Relaxed structures: InAt3

Sheets with different numbers of (001) layers were taken from layered InAt3, stacked as in the bulk. Each sheet stands free in vacuum, and its atoms and in-plane lattice relaxed.

A sheet of InAt3 (C2/m), 1 layer, relaxed in HSE06+D3 (VASP):
8
Lattice="7.519 -0.0051 0 -3.7551 6.5142 0 0 0 16.6654" pbc="T T F"
At -0.57 0.988 6.573
At 3.023 3.254 6.573
At -0.567 5.524 6.573
In 1.88 1.084 8.333
In 1.883 5.425 8.333
At 4.331 0.985 10.092
At 0.741 3.255 10.092
At -3.185 5.526 10.092

A sheet of InAt3 (C2/m), 1 layer, relaxed in rVV10 (our DFT code):
8
Lattice="7.5 -0.0051 0 -3.7455 6.4977 0 0 0 16.6654" pbc="T T F"
At -0.615 1.067 6.519
At 3.109 3.245 6.519
At -0.612 5.429 6.519
In 1.876 1.081 8.333
In 1.879 5.411 8.333
At 4.366 1.063 10.146
At 0.646 3.247 10.146
At -3.131 5.431 10.146

A sheet of InAt3 (C2/m), 1 layer, relaxed in r2SCAN+D3(BJ) (our DFT code):
8
Lattice="7.4978 -0.0051 0 -3.7445 6.4959 0 0 0 16.6654" pbc="T T F"
At -0.583 1.012 6.563
At 3.045 3.245 6.563
At -0.58 5.482 6.563
In 1.875 1.081 8.333
In 1.878 5.41 8.333
At 4.334 1.009 10.103
At 0.709 3.246 10.103
At -3.161 5.484 10.103

A sheet of InAt3 (C2/m), 2 layers, relaxed in HSE06+D3 (VASP):
16
Lattice="7.5139 -0.0075 0 -3.7546 6.5134 0 0 0 23.6765" pbc="T T F"
At -0.569 0.986 6.464
At 3.022 3.258 6.466
At -0.575 5.524 6.466
In 1.879 1.086 8.225
In 1.878 5.424 8.225
At 4.328 0.992 9.974
At 0.731 3.258 9.974
At -3.187 5.529 9.992
At 1.983 1.086 13.703
At -1.77 3.071 13.685
At 1.825 5.334 13.703
In 4.432 0.993 15.452
In 0.679 3.168 15.452
At -0.634 1.1 17.212
At 3.131 3.068 17.211
At -0.465 5.334 17.211

A sheet of InAt3 (C2/m), 2 layers, relaxed in rVV10 (our DFT code):
16
Lattice="7.5153 -0.002 0 -3.7506 6.5064 0 0 0 23.6765" pbc="T T F"
At -0.614 1.065 6.513
At 3.122 3.257 6.509
At -0.618 5.435 6.509
In 1.884 1.085 8.318
In 1.881 5.418 8.318
At 4.375 1.067 10.129
At 0.649 3.253 10.129
At -3.142 5.45 10.162
At 1.939 1.015 13.547
At -1.81 3.14 13.514
At 1.914 5.335 13.547
In 4.43 0.997 15.358
In 0.682 3.17 15.358
At -0.587 1.019 17.164
At 3.182 3.153 17.168
At -0.559 5.332 17.168

A sheet of InAt3 (C2/m), 2 layers, relaxed in r2SCAN+D3(BJ) (our DFT code):
16
Lattice="7.4905 -0.005 0 -3.7407 6.4894 0 0 0 23.6765" pbc="T T F"
At -0.582 1.01 6.517
At 3.052 3.244 6.516
At -0.587 5.469 6.516
In 1.878 1.078 8.283
In 1.875 5.4 8.283
At 4.334 1.011 10.046
At 0.703 3.24 10.046
At -3.158 5.478 10.073
At 1.958 1.062 13.63
At -1.781 3.09 13.603
At 1.849 5.322 13.63
In 4.415 0.995 15.393
In 0.676 3.163 15.393
At -0.616 1.069 17.16
At 3.139 3.094 17.16
At -0.5 5.318 17.16
